Relaxed surfaces of Pt3Tl (P63/mmc)

Miller indices refer to the conventional cell with roughly a = 5.8 Å, c = 4.6 Å. A slab's termination, or an adsorbate's site, needn't be the most stable one. Unless it was free, the lattice is the bulk crystal's, which may come from another functional.

A (0001) slab with O added as an adsorbate (1 O, 12 Pt and 4 Tl atoms), relaxed in RPBE with the first 8 atoms held:
17
Lattice="5.9016 0 0 -2.9508 5.111 0 0 0 21.444" pbc="T T F"
Tl 0 3.407 5.496
Pt 1.495 0.863 6.032
Pt 4.406 0.863 6.032
Pt 2.951 3.384 6.032
Pt 0 1.639 8.269
Pt -1.531 4.291 8.269
Pt 1.531 4.291 8.269
Tl 2.951 1.704 8.391
Tl 0.04 3.431 10.539
Pt 4.501 0.857 10.679
Pt 2.993 3.468 10.679
Pt 1.458 0.842 10.751
Pt 0.012 1.685 12.899
Pt -1.487 4.278 12.899
Pt 1.49 4.267 12.879
Tl 2.658 1.531 14.043
O -1.195 2.717 14.183

A (0001) slab with O added as an adsorbate (1 O, 12 Pt and 4 Tl atoms), relaxed in RPBE with the first 8 atoms held:
17
Lattice="5.9016 0 0 -2.9508 5.111 0 0 0 21.444" pbc="T T F"
Tl 0 3.407 5.496
Pt 1.495 0.863 6.032
Pt 4.406 0.863 6.032
Pt 2.951 3.384 6.032
Pt 0 1.639 8.269
Pt -1.531 4.291 8.269
Pt 1.531 4.291 8.269
Tl 2.951 1.704 8.391
Tl 0 3.407 10.465
Pt 1.424 0.824 10.706
Pt 4.476 0.821 10.706
Pt 2.952 3.466 10.706
Pt -0.004 1.879 12.922
Pt -1.322 4.175 12.922
Pt 1.326 4.168 12.922
O 0 0 13.749
Tl 2.951 1.704 14.084

A (0001) slab (12 Pt and 4 Tl atoms), relaxed in RPBE with the first 8 atoms held:
16
Lattice="5.9016 0 0 -2.9508 5.111 0 0 0 21.444" pbc="T T F"
Tl 0 3.407 5.496
Pt 1.495 0.863 6.032
Pt 4.406 0.863 6.032
Pt 2.951 3.384 6.032
Pt 0 1.639 8.269
Pt -1.531 4.291 8.269
Pt 1.531 4.291 8.269
Tl 2.951 1.704 8.391
Tl -0.004 3.405 10.553
Pt 1.416 0.817 10.674
Pt 4.476 0.817 10.672
Pt 2.946 3.467 10.672
Pt -0.009 1.719 12.91
Pt -1.466 4.244 12.91
Pt 1.453 4.246 12.91
Tl 2.941 1.698 13.434

A (0001) slab with OH added as an adsorbate (1 H, 1 O, 12 Pt and 4 Tl atoms), relaxed in RPBE with the first 8 atoms held:
18
Lattice="5.9016 0 0 -2.9508 5.111 0 0 0 21.444" pbc="T T F"
Tl 0 3.407 5.496
Pt 1.495 0.863 6.032
Pt 4.406 0.863 6.032
Pt 2.951 3.384 6.032
Pt 0 1.639 8.269
Pt -1.531 4.291 8.269
Pt 1.531 4.291 8.269
Tl 2.951 1.704 8.391
Tl -0.003 3.447 10.547
Pt 2.948 3.534 10.645
Pt 1.402 0.905 10.703
Pt 4.494 0.905 10.701
Pt -1.447 4.217 12.868
Pt 1.437 4.219 12.868
Pt -0.003 1.6 13.015
Tl 2.945 1.694 13.45
O -0.023 1.733 15.035
H -0.021 2.679 15.27

A (0001) slab with OH added as an adsorbate (1 H, 1 O, 12 Pt and 4 Tl atoms), relaxed in RPBE with the first 8 atoms held:
18
Lattice="5.9016 0 0 -2.9508 5.111 0 0 0 21.444" pbc="T T F"
Tl 0 3.407 5.496
Pt 1.495 0.863 6.032
Pt 4.406 0.863 6.032
Pt 2.951 3.384 6.032
Pt 0 1.639 8.269
Pt -1.531 4.291 8.269
Pt 1.531 4.291 8.269
Tl 2.951 1.704 8.391
Tl 0 3.416 10.541
Pt 1.458 0.801 10.667
Pt 4.444 0.801 10.667
Pt 2.951 3.367 10.733
Pt 0 0.015 12.866
Pt -1.466 2.744 12.92
Pt 1.466 2.744 12.92
Tl 2.951 0.341 13.543
O 0 2.468 14.573
H 0 3.268 15.13

A (0001) slab with O added as an adsorbate (1 O, 12 Pt and 4 Tl atoms), relaxed in RPBE with the first 8 atoms held:
17
Lattice="5.9016 0 0 -2.9508 5.111 0 0 0 21.444" pbc="T T F"
Tl 0 3.407 5.496
Pt 1.495 0.863 6.032
Pt 4.406 0.863 6.032
Pt 2.951 3.384 6.032
Pt 0 1.639 8.269
Pt -1.531 4.291 8.269
Pt 1.531 4.291 8.269
Tl 2.951 1.704 8.391
Tl 0 3.423 10.623
Pt 1.448 0.761 10.655
Pt 4.452 0.761 10.655
Pt 2.95 3.362 10.673
Pt 1.567 2.427 12.872
Pt 4.333 2.427 12.872
Pt 2.95 4.814 12.946
O -0.001 1.519 13.936
Tl -0.001 4.936 14.305

A (0001) slab with O added as an adsorbate (1 O, 12 Pt and 4 Tl atoms), relaxed in RPBE with the first 8 atoms held:
17
Lattice="5.9016 0 0 -2.9508 5.111 0 0 0 21.444" pbc="T T F"
Tl 0 3.407 5.496
Pt 1.495 0.863 6.032
Pt 4.406 0.863 6.032
Pt 2.951 3.384 6.032
Pt 0 1.639 8.269
Pt -1.531 4.291 8.269
Pt 1.531 4.291 8.269
Tl 2.951 1.704 8.391
Pt 1.455 0.768 10.63
Tl 0.002 3.447 10.634
Pt 4.478 0.757 10.69
Pt 2.965 3.36 10.661
Pt 1.475 2.406 12.812
Pt 5.894 0.006 12.893
Pt 4.401 2.382 12.871
O -1.79 4.001 14.098
Tl 0.416 5.047 14.478

A (0001) slab (12 Pt and 4 Tl atoms), relaxed in RPBE with the first 8 atoms held:
16
Lattice="5.9016 0 0 -2.9508 5.111 0 0 0 21.444" pbc="T T F"
Tl 0 3.407 5.496
Pt 1.495 0.863 6.032
Pt 4.406 0.863 6.032
Pt 2.951 3.384 6.032
Pt 0 1.639 8.269
Pt -1.531 4.291 8.269
Pt 1.531 4.291 8.269
Tl 2.951 1.704 8.391
Tl 0 3.34 10.582
Pt 1.468 0.709 10.657
Pt 4.434 0.709 10.657
Pt 2.951 3.361 10.67
Pt 1.501 2.409 12.85
Pt 4.4 2.409 12.85
Pt 2.951 5.044 12.91
Tl 0 4.939 13.738
